Relaxed structures from a DFT study of interstitial C at the coincidence interface of C54 TiSi2(001) with bcc Ta(110)

They can include metastable forms and reference structures, such as a clean host or a free molecule. Learned potentials proposed many of the starting structures, and made any amorphous part.

A periodic cell (CSi72Ta60Ti36), relaxed in r2SCAN with the first 33 atoms held:
169
Lattice="7.1153 4.1324 0 -7.2 12.3972 0 -0.6965 -0.1469 22.2986" pbc="T T T"
Ta 2.035 4.507 18.835
Ta 0.564 1.54 19.219
Ta -2.115 6.433 19.221
Ta 0.659 7.025 19.24
Ta 3.507 7.469 19.218
Ta -0.79 9.544 19.167
Ta -2.353 11.867 19.162
Ta -3.794 14.383 19.241
Ta -1.022 14.981 19.207
Ta -0.773 4.052 19.287
Ta 4.842 4.965 19.277
Ta -3.633 8.828 19.296
Ta 0.491 12.584 19.294
Ta 2.095 10.055 19.424
Ta -5.242 11.346 19.424
Si 4.44 3.232 21.324
Si -0.367 5.791 21.334
Si -2.848 10.268 21.32
Si -0.292 11.151 21.319
Si 2.057 1.671 21.457
Si -0.278 2.968 21.527
Ti 2.036 4.512 21.451
Si 4.355 6.055 21.519
Si -3.042 7.256 21.472
Si 2.013 7.353 21.452
Si -0.079 14.169 21.454
Ti -0.282 0.277 21.595
Ti -2.762 4.611 21.595
Ti -0.439 8.493 21.567
Ti -2.695 12.928 21.564
Ti -5.122 8.642 21.68
Si 1.973 9.988 21.915
Si -5.097 11.433 21.916
Si 3.993 4.004 1.29
Si 1.499 5.337 1.289
Ti -0.846 6.718 1.329
Si -0.787 12.278 1.346
Ti -0.861 15.021 1.306
Ti 1.588 2.583 1.386
Si -0.761 3.977 1.374
Si 6.253 5.375 1.363
Ti 3.902 6.761 1.385
Si 1.546 8.127 1.372
Si -0.913 9.455 1.373
Si -3.258 13.611 1.377
Si -3.192 8.131 1.485
Si 3.916 9.473 1.518
Ti -3.147 10.846 1.525
Ti 1.441 10.886 1.522
Si -5.626 12.276 1.512
Si 1.479 13.602 1.469
Ti -0.811 2.608 3.534
Ti 3.961 2.626 3.498
Si 1.612 4.016 3.477
Si 6.365 4.001 3.477
Si -0.87 5.341 3.522
Si 3.894 5.331 3.476
Ti 1.553 6.718 3.486
Si -0.799 8.136 3.515
Ti -0.82 10.879 3.529
Si -0.866 13.627 3.481
Si 1.554 1.248 3.569
Ti -3.181 6.728 3.612
Si 3.964 8.121 3.582
Si 1.523 9.439 3.574
Si -3.213 9.461 3.639
Ti -5.561 10.866 3.587
Si -3.172 12.291 3.566
Si 1.599 12.272 3.595
Si 2.719 3.289 5.638
Ti 0.389 4.653 5.615
Ti 5.13 4.689 5.6
Si 2.79 6.069 5.621
Si 0.355 7.442 5.61
Si -6.832 11.591 5.617
Si -2.011 14.295 5.608
Si 0.42 1.962 5.677
Si -2.035 3.301 5.71
Si -4.4 7.424 5.7
Ti 2.747 8.795 5.722
Si -4.343 10.208 5.721
Si 0.413 10.224 5.666
Si -2.052 11.537 5.702
Ti -4.414 12.931 5.663
Ti 0.345 12.951 5.651
Si -1.931 6.049 5.791
Ti -1.98 8.786 5.767
Si 0.354 6.074 7.606
Si 2.873 1.936 7.746
Si 5.202 3.283 7.671
Si 0.345 14.396 7.684
Ti 0.463 0.542 7.787
Si 0.321 3.298 7.849
Ti 2.66 4.7 7.809
Si 5.13 6.04 7.751
Si 2.644 7.329 7.846
Ti -4.222 8.793 7.818
Ti 0.432 8.874 7.788
Si 2.813 10.253 7.819
Si -4.392 11.572 7.848
Si 0.373 11.594 7.808
Ti -1.994 12.966 7.847
Si -1.862 10.248 7.901
Ti -2.046 4.659 8.024
Si -1.901 7.346 8.034
Si 3.999 3.799 9.624
Si -5.625 9.601 9.617
Si -0.704 1.404 9.807
Ti 0.569 7.04 9.841
Si 2.718 8.732 9.837
Ti 1.686 2.356 9.862
Ti -0.875 15.089 9.883
Ti 3.926 6.445 9.972
Ti 1.605 11.04 9.955
Ti -3.09 11.099 9.958
Si -5.634 12.067 10.127
Si -0.619 12.408 10.093
Si -0.638 9.481 10.186
Si -3.134 13.772 10.154
Si -0.811 3.903 10.269
Si -1.983 6.289 10.329
Si 1.809 4.793 10.448
Si -3.482 8.596 10.377
C 5.27 4.606 10.892
Ta -5.881 9.849 12.116
Ta 4.034 3.467 12.211
Ta -2.986 4.822 12.187
Ta 1.288 8.609 12.159
Ta -1.605 2.343 12.299
Ta -0.172 5.505 12.264
Ta -1.486 7.943 12.26
Ta -0.179 11.003 12.273
Ta -7.308 12.331 12.294
Ta -4.466 12.902 12.272
Ta -1.646 13.419 12.322
Ta 1.159 3.028 12.38
Ta -4.355 7.32 12.417
Ta 2.613 6.128 12.466
Ta -3.023 10.318 12.459
Ta 0.548 1.414 14.631
Ta -0.846 3.958 14.617
Ta 1.992 4.49 14.616
Ta 4.81 5.028 14.616
Ta -2.254 6.423 14.603
Ta 0.58 7.033 14.582
Ta 3.463 7.598 14.62
Ta -0.856 9.479 14.621
Ta 1.965 10.02 14.637
Ta -5.216 11.355 14.591
Ta 0.536 12.498 14.605
Ta -3.792 14.383 14.599
Ta -0.952 14.953 14.613
Ta -3.741 8.907 14.654
Ta -2.336 11.944 14.651
Ta -1.537 2.433 16.926
Ta 1.259 2.924 16.86
Ta 4.147 3.505 16.882
Ta -2.947 4.938 16.909
Ta -0.133 5.499 16.884
Ta 2.76 6.087 16.852
Ta -1.532 7.949 16.897
Ta 1.312 8.568 16.924
Ta -3.043 10.407 16.916
Ta -0.142 11.009 16.917
Ta -7.337 12.33 16.899
Ta -4.498 12.838 16.928
Ta -1.635 13.452 16.892
Ta -4.421 7.4 16.968
Ta -5.875 9.875 16.956

A slab (CSi72Ta60Ti36), relaxed in r2SCAN with the first 33 atoms held:
169
Lattice="7.1153 4.1324 0 -7.2 12.3972 0 0 0 33.49" pbc="T T F"
Ta 2.035 4.507 12.971
Ta -0.79 9.544 13.303
Ta -2.353 11.867 13.297
Ta -1.022 14.981 13.343
Ta 0.564 1.54 13.354
Ta 3.406 1.986 13.377
Ta -0.773 4.052 13.422
Ta 4.842 4.965 13.412
Ta -2.115 6.433 13.356
Ta 0.659 7.025 13.376
Ta 3.507 7.469 13.354
Ta -3.633 8.828 13.431
Ta 0.491 12.584 13.43
Ta 2.095 10.055 13.56
Ta -5.242 11.346 13.56
Si 4.44 3.232 15.46
Si -0.367 5.791 15.47
Si -2.848 10.268 15.456
Si -0.292 11.151 15.455
Si 2.057 1.671 15.593
Ti 2.036 4.512 15.587
Si -3.042 7.256 15.608
Si 2.013 7.353 15.588
Si -0.079 14.169 15.589
Si -0.278 2.968 15.663
Ti 6.833 4.409 15.73
Si 4.355 6.055 15.655
Ti -0.439 8.493 15.702
Ti 4.353 8.743 15.731
Ti -2.695 12.928 15.699
Ti 1.993 12.774 15.815
Si 1.973 9.988 16.05
Si -5.097 11.433 16.051
C 0.598 7.011 6.179
Ta -0.239 5.135 6.412
Ta 1.454 8.873 6.438
Ta 1.345 2.838 6.495
Ta 4.166 3.513 6.492
Ta 2.591 6.09 6.505
Ta 5.577 6.517 6.497
Ta -1.393 7.912 6.53
Ta 4.166 9.108 6.485
Ta -3.007 10.436 6.52
Ta -0.189 11.105 6.529
Ta 2.717 11.618 6.515
Ta -4.441 12.866 6.53
Ta -1.593 13.476 6.53
Ta 1.259 14.04 6.539
Ta -0.18 16.428 6.514
Ta 0.606 7.012 8.63
Ta 0.587 1.425 8.745
Ta 3.451 2.004 8.726
Ta 1.99 4.476 8.659
Ta 4.838 5.046 8.683
Ta -2.212 6.434 8.738
Ta 3.433 7.574 8.705
Ta -3.66 8.924 8.747
Ta -0.798 9.509 8.727
Ta -0.861 3.887 8.765
Ta 2.064 10.119 8.819
Ta -5.156 11.373 8.786
Ta -2.302 11.936 8.752
Ta 0.575 12.53 8.792
Ta -0.907 14.968 8.762
Ta 1.272 2.924 10.996
Ta 4.153 3.53 11.012
Ta -0.097 5.493 11.007
Ta 2.749 6.095 10.97
Ta 5.57 6.563 11.05
Ta -1.499 7.942 11.022
Ta 4.182 9.07 11.048
Ta -1.605 13.464 11.043
Ta 6.995 4.077 11.058
Ta 1.332 8.554 11.063
Ta -3.004 10.409 11.061
Ta -0.115 10.996 11.063
Ta 2.727 11.543 11.11
Ta -4.47 12.85 11.076
Ta 1.27 14.021 11.122
Si 3.285 3.851 17.742
Si 0.79 5.179 17.743
Ti 0.881 2.433 17.832
Si -1.465 3.817 17.814
Si 5.543 5.213 17.807
Ti -1.558 6.551 17.764
Ti 3.196 6.596 17.83
Si 0.838 7.955 17.815
Si -1.628 9.283 17.81
Si -1.504 12.127 17.796
Si -3.969 13.463 17.815
Ti -1.57 14.868 17.752
Si -3.899 7.97 17.906
Si -6.333 12.123 17.946
Si 0.767 13.448 17.896
Si 3.203 9.301 17.95
Ti -3.856 10.692 17.954
Ti 0.724 10.723 17.951
Si 5.645 3.848 19.942
Si 3.173 5.168 19.947
Si -1.502 7.95 19.949
Si -1.617 13.47 19.932
Si 0.833 1.084 20.006
Ti 3.228 2.469 19.956
Si 0.889 3.865 19.956
Si -1.582 5.17 19.96
Ti 0.84 6.558 19.962
Ti 5.587 6.581 19.976
Si 3.247 7.952 20.019
Si -3.962 9.302 20.042
Si 0.791 9.275 20.001
Ti -1.561 10.709 19.969
Ti 3.195 10.705 20.023
Si -3.914 12.138 20.003
Si 0.839 12.113 20.023
Ti 0.81 14.841 20.015
Si -0.3 1.787 22.099
Si 2.005 3.153 22.115
Ti -0.341 4.525 22.122
Ti 4.419 4.516 22.09
Si -2.67 5.899 22.139
Si 2.075 5.907 22.129
Si -0.387 7.232 22.126
Si 4.369 7.246 22.142
Ti -2.722 8.623 22.13
Ti 2.007 8.632 22.133
Si -5.082 10.038 22.13
Si -0.346 10.018 22.102
Si -2.792 11.384 22.107
Si 1.958 11.402 22.102
Ti -5.151 12.781 22.118
Ti -0.397 12.786 22.095
Si -2.741 14.174 22.083
Si -0.446 15.508 22.087
Si -0.323 3.122 24.247
Si 4.373 3.111 24.221
Ti 6.818 4.482 24.203
Si -2.928 7.252 24.248
Si 2.055 10.09 24.223
Si -0.39 11.396 24.216
Ti -2.754 12.787 24.245
Ti 1.995 12.781 24.245
Si -0.328 14.168 24.23
Si 2.083 1.778 24.251
Ti 2.025 4.542 24.343
Si -0.264 5.913 24.262
Si 4.471 5.87 24.253
Si 2 7.249 24.294
Ti 4.363 8.621 24.344
Ti -0.291 8.675 24.261
Si -2.697 10.008 24.279
Si -5.157 11.384 24.274
Si -1.833 6.253 26.088
Si -1.456 3.492 26.348
Si 2.459 8.847 26.268
Si -1.452 12.041 26.311
Ti -1.603 14.761 26.338
Ti 0.822 2.341 26.404
Si 3.309 3.681 26.447
Si 5.623 5.029 26.374
Ti 3.286 6.413 26.407
Ti 0.501 7.136 26.402
Si -1.584 9.445 26.423
Ti -3.9 10.703 26.391
Ti 0.793 10.736 26.374
Si -6.343 12.017 26.384
Si -4.055 13.465 26.355
Si 0.787 13.489 26.41
Si -4.218 8.123 26.622
Si 1.319 4.761 27.003

A slab (CSi72Ta60Ti36), relaxed in r2SCAN with the first 33 atoms held:
169
Lattice="7.1153 4.1324 0 -7.2 12.3972 0 0 0 33.49" pbc="T T F"
Ta 2.035 4.507 12.971
Ta -0.79 9.544 13.303
Ta -2.353 11.867 13.297
Ta -1.022 14.981 13.343
Ta 0.564 1.54 13.354
Ta 3.406 1.986 13.377
Ta -0.773 4.052 13.422
Ta 4.842 4.965 13.412
Ta -2.115 6.433 13.356
Ta 0.659 7.025 13.376
Ta 3.507 7.469 13.354
Ta -3.633 8.828 13.431
Ta 0.491 12.584 13.43
Ta 2.095 10.055 13.56
Ta -5.242 11.346 13.56
Si 4.44 3.232 15.46
Si -0.367 5.791 15.47
Si -2.848 10.268 15.456
Si -0.292 11.151 15.455
Si 2.057 1.671 15.593
Ti 2.036 4.512 15.587
Si -3.042 7.256 15.608
Si 2.013 7.353 15.588
Si -0.079 14.169 15.589
Si -0.278 2.968 15.663
Ti 6.833 4.409 15.73
Si 4.355 6.055 15.655
Ti -0.439 8.493 15.702
Ti 4.353 8.743 15.731
Ti -2.695 12.928 15.699
Ti 1.993 12.774 15.815
Si 1.973 9.988 16.05
Si -5.097 11.433 16.051
Ta 1.315 2.972 6.507
Ta 4.163 3.527 6.511
Ta -0.099 5.486 6.513
Ta 2.75 6.041 6.508
Ta 5.59 6.573 6.518
Ta -1.557 7.956 6.532
Ta 1.312 8.522 6.531
Ta 4.16 9.089 6.517
Ta -2.995 10.424 6.543
Ta -0.142 10.983 6.543
Ta 2.704 11.54 6.54
Ta -4.448 12.887 6.529
Ta -1.579 13.453 6.53
Ta 1.275 14.002 6.538
Ta -0.18 16.454 6.515
Ta 0.606 1.457 8.719
Ta -0.817 3.963 8.709
Ta 2.033 4.507 8.686
Ta 4.882 5.051 8.707
Ta -2.239 6.445 8.746
Ta 0.606 7.007 8.72
Ta 3.459 7.557 8.721
Ta -0.834 9.474 8.749
Ta -2.303 11.934 8.747
Ta -3.742 14.402 8.717
Ta -0.898 14.964 8.743
Ta -3.698 8.911 8.771
Ta 2.022 10.036 8.766
Ta -5.159 11.373 8.764
Ta 0.561 12.497 8.77
Ta 1.278 2.922 10.995
Ta 4.162 3.523 11.012
Ta 6.998 4.079 11.043
Ta -0.098 5.489 11.016
Ta 2.788 6.09 10.993
Ta 5.591 6.575 11.049
Ta -1.533 7.944 11.042
Ta 4.183 9.068 11.049
Ta -1.605 13.463 11.036
Ta 1.333 8.558 11.071
Ta -3.012 10.414 11.061
Ta -0.126 10.994 11.063
Ta 2.705 11.528 11.11
Ta -4.469 12.851 11.069
Ta 1.272 14.013 11.108
Si 3.285 3.854 17.742
Si 0.79 5.176 17.738
Ti 0.881 2.433 17.837
Si -1.468 3.813 17.817
Si 5.541 5.213 17.811
Ti -1.558 6.551 17.762
Ti 3.194 6.594 17.828
Si 0.837 7.955 17.808
Si -1.628 9.285 17.8
Si -1.5 12.132 17.788
Si -3.967 13.464 17.811
Ti -1.567 14.87 17.752
Si -3.9 7.971 17.908
Si 0.769 13.45 17.904
Si 3.205 9.303 17.95
Ti -3.854 10.693 17.953
Ti 0.728 10.73 17.951
Si -6.329 12.124 17.952
Si 5.644 3.849 19.947
Ti 0.841 6.556 19.944
Si -1.503 7.955 19.942
Ti -1.556 10.713 19.948
Si -1.611 13.472 19.929
Si 0.827 1.086 20.019
Ti 3.223 2.473 19.951
Si 0.888 3.868 19.965
Si -1.578 5.168 19.964
Si 3.166 5.171 19.951
Ti 5.588 6.575 19.984
Si 3.246 7.948 20.013
Si -3.955 9.301 20.045
Si 0.787 9.274 19.989
Ti 3.189 10.704 20.028
Si -3.915 12.14 19.995
Si 0.852 12.111 20.035
Ti 0.811 14.843 20.03
Si -0.301 1.782 22.133
Si 1.996 3.138 22.122
Ti -0.348 4.527 22.143
Ti 4.408 4.517 22.092
Si -2.674 5.878 22.132
Si 2.042 5.918 22.135
Si -0.387 7.217 22.093
Si 4.363 7.248 22.133
Ti -2.715 8.611 22.135
Ti 2.005 8.636 22.119
Si -5.085 10.015 22.134
Si -0.338 10.046 22.075
Si -2.78 11.38 22.075
Si 1.968 11.38 22.14
Ti -5.132 12.784 22.118
Ti -0.398 12.797 22.102
Si -2.737 14.197 22.06
Si -0.441 15.538 22.11
Si 4.369 3.109 24.228
Si 4.436 5.866 24.241
Ti -0.322 8.687 24.179
Si -2.682 10.04 24.231
Si -5.107 11.365 24.247
Si -0.414 11.413 24.241
Ti -2.74 12.799 24.179
Si -0.342 14.185 24.23
Si 2.126 1.758 24.275
Si -0.347 3.132 24.283
Ti 1.988 4.536 24.325
Ti 6.836 4.493 24.278
Si -0.399 5.954 24.302
Si -2.836 7.205 24.291
Si 1.956 7.298 24.287
Ti 4.349 8.609 24.331
Si 2.048 10.036 24.274
Ti 2.02 12.766 24.273
Ti 0.419 7.175 26.34
Si -1.559 9.329 26.33
Si -1.606 12.092 26.344
Ti 0.866 2.31 26.378
Si 3.307 3.748 26.449
Si 5.503 5.071 26.387
Si -2.025 6.162 26.421
Ti 3.236 6.495 26.351
Ti -3.874 10.591 26.371
Ti 0.779 10.778 26.38
Si -6.135 11.955 26.373
Si -3.873 13.358 26.4
Si 0.71 13.493 26.358
Ti -1.571 14.836 26.356
Si -1.403 3.34 26.48
Si -3.9 7.892 26.465
Si 2.449 8.89 26.457
C 4.292 8.594 26.696
Si 1.278 4.779 26.961

A slab (CSi72Ta60Ti36), relaxed in r2SCAN with the first 33 atoms held:
169
Lattice="7.1153 4.1324 0 -7.2 12.3972 0 0 0 33.49" pbc="T T F"
Ta 2.035 4.507 12.971
Ta -0.79 9.544 13.303
Ta -2.353 11.867 13.297
Ta -1.022 14.981 13.343
Ta 0.564 1.54 13.354
Ta 3.406 1.986 13.377
Ta -0.773 4.052 13.422
Ta 4.842 4.965 13.412
Ta -2.115 6.433 13.356
Ta 0.659 7.025 13.376
Ta 3.507 7.469 13.354
Ta -3.633 8.828 13.431
Ta 0.491 12.584 13.43
Ta 2.095 10.055 13.56
Ta -5.242 11.346 13.56
Si 4.44 3.232 15.46
Si -0.367 5.791 15.47
Si -2.848 10.268 15.456
Si -0.292 11.151 15.455
Si 2.057 1.671 15.593
Ti 2.036 4.512 15.587
Si -3.042 7.256 15.608
Si 2.013 7.353 15.588
Si -0.079 14.169 15.589
Si -0.278 2.968 15.663
Ti 6.833 4.409 15.73
Si 4.355 6.055 15.655
Ti -0.439 8.493 15.702
Ti 4.353 8.743 15.731
Ti -2.695 12.928 15.699
Ti 1.993 12.774 15.815
Si 1.973 9.988 16.05
Si -5.097 11.433 16.051
Ta 1.314 2.972 6.508
Ta 4.163 3.528 6.511
Ta -0.099 5.486 6.513
Ta 2.75 6.041 6.508
Ta 5.59 6.574 6.518
Ta -1.557 7.955 6.532
Ta 1.311 8.522 6.531
Ta 4.16 9.089 6.517
Ta -2.995 10.424 6.542
Ta -0.142 10.984 6.543
Ta 2.704 11.54 6.54
Ta -4.448 12.886 6.529
Ta -1.58 13.453 6.53
Ta 1.274 14.002 6.538
Ta -0.18 16.454 6.515
Ta 0.605 1.457 8.72
Ta -0.818 3.963 8.709
Ta 2.032 4.507 8.686
Ta 4.882 5.051 8.707
Ta -2.239 6.445 8.746
Ta 0.606 7.007 8.72
Ta 3.459 7.557 8.721
Ta -0.834 9.474 8.749
Ta -2.303 11.934 8.747
Ta -3.742 14.402 8.717
Ta -0.898 14.964 8.743
Ta -3.698 8.911 8.771
Ta 2.022 10.036 8.766
Ta -5.159 11.373 8.764
Ta 0.561 12.497 8.77
Ta 1.278 2.923 10.995
Ta 4.162 3.523 11.012
Ta 6.998 4.079 11.043
Ta -0.098 5.489 11.017
Ta 2.787 6.09 10.993
Ta 5.591 6.575 11.049
Ta -1.532 7.944 11.043
Ta 4.182 9.069 11.048
Ta -1.605 13.463 11.036
Ta 1.332 8.558 11.07
Ta -3.012 10.414 11.061
Ta -0.126 10.994 11.062
Ta 2.705 11.528 11.111
Ta -4.469 12.851 11.068
Ta 1.272 14.013 11.108
Si 3.283 3.845 17.744
Si 0.791 5.176 17.74
Ti 0.877 2.431 17.832
Si -1.467 3.816 17.812
Si 5.541 5.208 17.808
Ti -1.557 6.554 17.764
Ti 3.194 6.594 17.829
Si 0.837 7.959 17.812
Si -1.626 9.291 17.808
Si -1.5 12.132 17.798
Si -3.971 13.463 17.817
Ti -1.57 14.867 17.753
Si -3.898 7.978 17.906
Si 3.206 9.303 17.947
Ti 0.728 10.73 17.949
Si -6.333 12.119 17.948
Si 0.768 13.454 17.898
Ti -3.854 10.696 17.958
Si 3.174 5.162 19.946
Ti 0.841 6.558 19.949
Si -1.506 7.958 19.946
Si -1.621 13.473 19.939
Si 0.827 1.08 20.008
Ti 3.228 2.463 19.965
Si 5.644 3.842 19.95
Si 0.885 3.863 19.953
Si -1.582 5.17 19.955
Ti 5.584 6.578 19.972
Si 3.247 7.954 20.011
Si 0.792 9.278 19.991
Ti -1.562 10.717 19.971
Ti 3.195 10.709 20.016
Si -3.909 12.138 20.014
Si 0.842 12.117 20.023
Ti 0.81 14.842 20.023
Si -3.959 9.308 20.051
Si -0.314 1.776 22.1
Si 1.994 3.144 22.109
Ti -0.35 4.521 22.117
Ti 4.406 4.501 22.096
Si -2.665 5.908 22.126
Si 2.072 5.905 22.118
Si -0.385 7.23 22.105
Si 4.359 7.234 22.13
Ti -2.709 8.634 22.141
Ti 2.009 8.631 22.12
Si -0.34 10.037 22.086
Si -5.07 10.057 22.141
Si -2.788 11.404 22.138
Si 1.976 11.413 22.102
Ti -5.162 12.775 22.12
Ti -0.384 12.795 22.1
Si -2.74 14.156 22.119
Si -0.459 15.493 22.102
Si 2.036 1.775 24.236
Si -0.373 3.121 24.243
Si 4.324 3.105 24.247
Ti 6.785 4.476 24.216
Si -0.269 5.94 24.245
Ti -0.262 8.686 24.214
Si 2.08 10.08 24.204
Si -0.351 11.407 24.213
Ti 2.027 12.795 24.249
Ti 2.003 4.532 24.326
Si 4.447 5.865 24.251
Si -2.907 7.242 24.256
Si 1.996 7.244 24.284
Ti 4.363 8.621 24.309
Si -2.637 10.003 24.306
Si -5.172 11.407 24.307
Ti -2.76 12.787 24.338
Si -0.32 14.146 24.27
Si -1.826 6.187 26.094
Si -1.546 3.519 26.344
Si 2.498 8.811 26.254
Ti -1.673 14.669 26.345
Ti 0.738 2.363 26.39
Si 5.542 5.016 26.362
Ti 3.242 6.387 26.41
Ti 0.442 7.245 26.395
Si -1.463 9.372 26.439
Ti 0.893 10.727 26.365
Ti -3.814 10.778 26.364
Si -1.24 11.936 26.401
Si -6.418 11.996 26.423
Si 0.867 13.499 26.445
Si -4.292 13.564 26.428
Si 3.23 3.708 26.482
Si -4.135 8.143 26.616
C -2.77 12.739 26.787
Si 1.195 4.797 26.928

A slab (CSi72Ta60Ti36), relaxed in r2SCAN with the first 33 atoms held:
169
Lattice="7.1153 4.1324 0 -7.2 12.3972 0 0 0 33.49" pbc="T T F"
Ta 2.035 4.507 12.971
Ta -0.79 9.544 13.303
Ta -2.353 11.867 13.297
Ta -1.022 14.981 13.343
Ta 0.564 1.54 13.354
Ta 3.406 1.986 13.377
Ta -0.773 4.052 13.422
Ta 4.842 4.965 13.412
Ta -2.115 6.433 13.356
Ta 0.659 7.025 13.376
Ta 3.507 7.469 13.354
Ta -3.633 8.828 13.431
Ta 0.491 12.584 13.43
Ta 2.095 10.055 13.56
Ta -5.242 11.346 13.56
Si 4.44 3.232 15.46
Si -0.367 5.791 15.47
Si -2.848 10.268 15.456
Si -0.292 11.151 15.455
Si 2.057 1.671 15.593
Ti 2.036 4.512 15.587
Si -3.042 7.256 15.608
Si 2.013 7.353 15.588
Si -0.079 14.169 15.589
Si -0.278 2.968 15.663
Ti 6.833 4.409 15.73
Si 4.355 6.055 15.655
Ti -0.439 8.493 15.702
Ti 4.353 8.743 15.731
Ti -2.695 12.928 15.699
Ti 1.993 12.774 15.815
Si 1.973 9.988 16.05
Si -5.097 11.433 16.051
Ta 1.314 2.972 6.508
Ta 4.163 3.528 6.511
Ta -0.099 5.485 6.513
Ta 2.75 6.041 6.508
Ta 5.589 6.573 6.518
Ta -1.557 7.955 6.533
Ta 1.311 8.522 6.532
Ta 4.16 9.088 6.517
Ta -2.995 10.424 6.543
Ta -0.142 10.983 6.543
Ta 2.704 11.539 6.54
Ta -4.448 12.886 6.53
Ta -1.579 13.453 6.53
Ta 1.275 14.001 6.538
Ta -0.18 16.454 6.515
Ta 0.605 1.456 8.72
Ta -0.818 3.963 8.709
Ta 2.032 4.507 8.686
Ta 4.882 5.051 8.708
Ta -2.239 6.445 8.747
Ta 0.606 7.007 8.72
Ta 3.459 7.557 8.721
Ta -0.834 9.474 8.749
Ta -2.303 11.934 8.747
Ta -3.742 14.402 8.718
Ta -0.898 14.964 8.743
Ta -3.698 8.911 8.771
Ta 2.022 10.036 8.767
Ta -5.159 11.373 8.764
Ta 0.561 12.497 8.77
Ta 1.278 2.922 10.995
Ta 4.162 3.523 11.012
Ta 6.998 4.079 11.043
Ta -0.098 5.489 11.016
Ta 2.787 6.09 10.993
Ta 5.591 6.574 11.049
Ta -1.533 7.944 11.043
Ta 4.183 9.068 11.049
Ta -1.605 13.463 11.037
Ta 1.332 8.558 11.07
Ta -3.012 10.414 11.061
Ta -0.126 10.993 11.063
Ta 2.705 11.528 11.111
Ta -4.469 12.851 11.069
Ta 1.272 14.013 11.108
Si 3.289 3.854 17.745
Ti 0.883 2.437 17.833
Si -1.464 3.814 17.81
Si 0.788 5.18 17.75
Si 5.542 5.215 17.804
Ti -1.559 6.549 17.762
Ti 3.197 6.595 17.834
Si 0.84 7.95 17.824
Si -1.629 9.285 17.806
Si -1.506 12.125 17.797
Si -3.965 13.467 17.817
Ti -1.568 14.87 17.75
Si -3.901 7.967 17.902
Ti -3.857 10.693 17.95
Si -6.332 12.129 17.942
Si 0.767 13.448 17.892
Si 3.2 9.297 17.952
Ti 0.724 10.718 17.956
Si 5.645 3.85 19.937
Si -1.501 7.949 19.941
Si -1.611 13.473 19.926
Si 0.836 1.09 20.003
Ti 3.224 2.478 19.964
Si 0.899 3.866 19.964
Si -1.575 5.167 19.955
Si 3.167 5.166 19.956
Ti 0.843 6.555 19.984
Ti 5.584 6.581 19.972
Si 3.245 7.95 20.028
Si -3.968 9.306 20.029
Si 0.793 9.273 20.018
Ti -1.555 10.701 19.971
Ti 3.195 10.704 20.02
Si -3.916 12.141 19.993
Si 0.837 12.114 20.019
Ti 0.809 14.846 20.004
Si -0.287 1.805 22.083
Ti -0.341 4.514 22.126
Ti 4.43 4.527 22.093
Si -2.662 5.885 22.115
Si 4.365 7.235 22.14
Si -0.387 7.267 22.134
Ti -2.734 8.628 22.099
Si -5.091 10.044 22.112
Si -0.344 10.001 22.148
Si -2.785 11.381 22.087
Si 1.937 11.382 22.093
Ti -5.14 12.799 22.115
Ti -0.397 12.778 22.093
Si -2.742 14.18 22.063
Si -0.433 15.523 22.078
Si 2.006 3.163 22.167
Si 2.063 5.871 22.183
Ti 2.011 8.617 22.159
Si -0.438 3.087 24.25
Si 4.461 3.104 24.203
Ti 6.843 4.508 24.187
Si 4.502 5.845 24.246
Si -0.314 5.922 24.187
Si -3.008 7.248 24.153
Si -2.758 10.025 24.237
Si -0.421 11.4 24.231
Ti -2.764 12.792 24.185
Ti 1.973 12.778 24.217
Si -0.303 14.18 24.207
Si 2.118 1.772 24.275
Si 2.054 7.208 24.327
Ti 4.337 8.669 24.327
Si 1.996 10.092 24.253
Si -5.171 11.399 24.258
Ti -0.326 8.623 24.38
Ti 1.99 4.545 24.547
Si -1.861 6.725 26.06
Si 2.228 8.753 26.278
Si -1.562 12.109 26.32
Ti 0.876 2.487 26.353
Si 3.525 3.455 26.448
Si -1.324 4.267 26.408
Ti 0.676 6.614 26.42
Ti 3.653 6.68 26.434
Si -1.673 9.597 26.385
Ti -3.95 10.737 26.389
Ti 0.747 10.79 26.395
Si -6.365 12.061 26.39
Si -3.937 13.396 26.411
Si 0.842 13.482 26.379
Ti -1.498 14.722 26.351
C 0.545 4.53 26.494
Si 5.779 4.942 26.499
Si -4.15 8.102 26.566
Si 2.063 4.827 27.54
